Relaxed crystal structures

KV3O8 (P21/m), relaxed in r2SCAN:
{"group": "P2_1/m", "cell": {"a": 5.004, "b": 8.393, "c": 7.699, "beta": 98.36}, "sites": [["K", "2e", 0.0378, 0.25, 0.4398], ["V", "2e", 0.0732, 0.25, 0.927], ["V", "4f", 0.4466, 0.5542, 0.1879], ["O", "2e", 0.4069, 0.25, 0.7388], ["O", "2e", 0.8904, 0.25, 0.0793], ["O", "4f", 0.1227, 0.6003, 0.2317], ["O", "4f", 0.3181, 0.0878, 0.9941], ["O", "4f", 0.4205, 0.5653, 0.6637]]}

RbNb3O8 (P21/m), relaxed in r2SCAN:
{"group": "P2_1/m", "cell": {"a": 5.325, "b": 8.924, "c": 8.086, "beta": 98.94}, "sites": [["Rb", "2e", 0.0294, 0.25, 0.4162], ["Nb", "2e", 0.0673, 0.25, 0.9], ["Nb", "4f", 0.4381, 0.5522, 0.1866], ["O", "2e", 0.3982, 0.25, 0.7429], ["O", "2e", 0.8336, 0.25, 0.0332], ["O", "4f", 0.1157, 0.5967, 0.2513], ["O", "4f", 0.3109, 0.0863, 0.9938], ["O", "4f", 0.4162, 0.5694, 0.6631]]}

CsV3O8 (P21/m), relaxed in r2SCAN:
{"group": "P2_1/m", "cell": {"a": 5.034, "b": 8.515, "c": 8.294, "beta": 96.31}, "sites": [["Cs", "2e", 0.0641, 0.25, 0.446], ["V", "2e", 0.0812, 0.25, 0.9369], ["V", "4f", 0.4329, 0.5565, 0.1719], ["O", "2e", 0.4293, 0.25, 0.7629], ["O", "2e", 0.8933, 0.25, 0.0782], ["O", "4f", 0.1077, 0.6023, 0.2086], ["O", "4f", 0.3223, 0.0892, 0.9966], ["O", "4f", 0.4456, 0.5564, 0.685]]}

LiV3O8 (P21/m), relaxed in r2SCAN:
{"group": "P2_1/m", "cell": {"a": 5.217, "b": 8.431, "c": 7.565, "beta": 116.31}, "sites": [["Li", "2e", -0.0252, 0.25, 0.4152], ["V", "2e", 0.0506, 0.25, 0.9479], ["V", "4f", 0.5352, 0.5568, 0.2052], ["O", "2e", 0.295, 0.25, 0.6909], ["O", "2e", 1.0107, 0.25, 0.1447], ["O", "4f", 0.2156, 0.603, 0.2137], ["O", "4f", 0.3305, 0.0945, 0.9887], ["O", "4f", 0.2803, 0.5676, 0.6269]]}

NaTa3O8 (P21/m), relaxed in r2SCAN:
{"group": "P2_1/m", "cell": {"a": 5.412, "b": 9.199, "c": 7.976, "beta": 110.22}, "sites": [["Na", "2e", -0.0381, 0.25, 0.4143], ["Ta", "2e", 0.0551, 0.25, 0.926], ["Ta", "4f", 0.5, 0.5559, 0.1963], ["O", "2e", 0.3272, 0.25, 0.7323], ["O", "2e", 0.9294, 0.25, 0.1024], ["O", "4f", 0.1799, 0.6045, 0.2282], ["O", "4f", 0.333, 0.0906, 1.0002], ["O", "4f", 0.3137, 0.5563, 0.6303]]}

RbTa3O8 (P21/m), no spin, relaxed in r2SCAN:
{"group": "P2_1/m", "cell": {"a": 5.317, "b": 8.889, "c": 8.164, "beta": 99.77}, "sites": [["Rb", "2e", 0.0322, 0.25, 0.4089], ["Ta", "2e", 0.0647, 0.25, 0.8911], ["Ta", "4f", 0.437, 0.5532, 0.182], ["O", "2e", 0.3914, 0.25, 0.7451], ["O", "2e", 0.8227, 0.25, 0.0204], ["O", "4f", 0.1175, 0.5944, 0.2532], ["O", "4f", 0.3101, 0.0864, 0.9927], ["O", "4f", 0.4108, 0.5691, 0.6673]]}

KNb3O8 (P21/m), relaxed in r2SCAN:
{"group": "P2_1/m", "cell": {"a": 5.329, "b": 8.948, "c": 7.891, "beta": 100}, "sites": [["K", "2e", -0.0023, 0.25, 0.4221], ["Nb", "2e", 0.0651, 0.25, 0.902], ["Nb", "4f", 0.4452, 0.5524, 0.1922], ["O", "2e", 0.3899, 0.25, 0.7362], ["O", "2e", 0.8413, 0.25, 0.0425], ["O", "4f", 0.1232, 0.5981, 0.2547], ["O", "4f", 0.3127, 0.0865, 0.9943], ["O", "4f", 0.4035, 0.5691, 0.6543]]}

NaNb3O8 (P21/m), relaxed in r2SCAN:
{"group": "P2_1/m", "cell": {"a": 5.269, "b": 9.038, "c": 8.398, "beta": 107.94}, "sites": [["Na", "2e", -0.1165, 0.25, 0.5086], ["Nb", "2e", 0.0449, 0.25, 0.9165], ["Nb", "4f", 0.4896, 0.5545, 0.1876], ["O", "2e", 0.3243, 0.25, 0.7436], ["O", "2e", 0.8267, 0.25, 0.0381], ["O", "4f", 0.1805, 0.6046, 0.2466], ["O", "4f", 0.3096, 0.0859, 0.9977], ["O", "4f", 0.324, 0.5613, 0.6571]]}

NaNb3O8 (P21/m), no spin, relaxed in r2SCAN:
{"group": "P2_1/m", "cell": {"a": 5.4, "b": 9.285, "c": 7.822, "beta": 108.89}, "sites": [["Na", "2e", -0.0517, 0.25, 0.4353], ["Nb", "2e", 0.0652, 0.25, 0.9399], ["Nb", "4f", 0.4991, 0.5572, 0.2012], ["O", "2e", 0.3312, 0.25, 0.7269], ["O", "2e", 0.947, 0.25, 0.1221], ["O", "4f", 0.1726, 0.6082, 0.222], ["O", "4f", 0.3371, 0.0917, 1.0032], ["O", "4f", 0.3244, 0.5541, 0.6247]]}

RbV3O8 (P21/m), relaxed in r2SCAN:
{"group": "P2_1/m", "cell": {"a": 5.011, "b": 8.423, "c": 7.93, "beta": 96.95}, "sites": [["Rb", "2e", 0.0569, 0.25, 0.4391], ["V", "2e", 0.0766, 0.25, 0.9295], ["V", "4f", 0.4383, 0.5548, 0.1813], ["O", "2e", 0.4195, 0.25, 0.7487], ["O", "2e", 0.8867, 0.25, 0.0759], ["O", "4f", 0.1133, 0.6005, 0.2237], ["O", "4f", 0.3187, 0.0881, 0.9948], ["O", "4f", 0.4355, 0.5628, 0.673]]}

NaV3O8 (P21/m), relaxed in r2SCAN:
{"group": "P2_1/m", "cell": {"a": 5.02, "b": 8.684, "c": 7.473, "beta": 105.7}, "sites": [["Na", "2e", -0.0607, 0.25, 0.4792], ["V", "2e", 0.0739, 0.25, 0.9478], ["V", "4f", 0.4842, 0.5604, 0.1952], ["O", "2e", 0.3552, 0.25, 0.7274], ["O", "2e", 0.948, 0.25, 0.1208], ["O", "4f", 0.1618, 0.609, 0.2214], ["O", "4f", 0.3313, 0.092, 1.0012], ["O", "4f", 0.3554, 0.5504, 0.641]]}
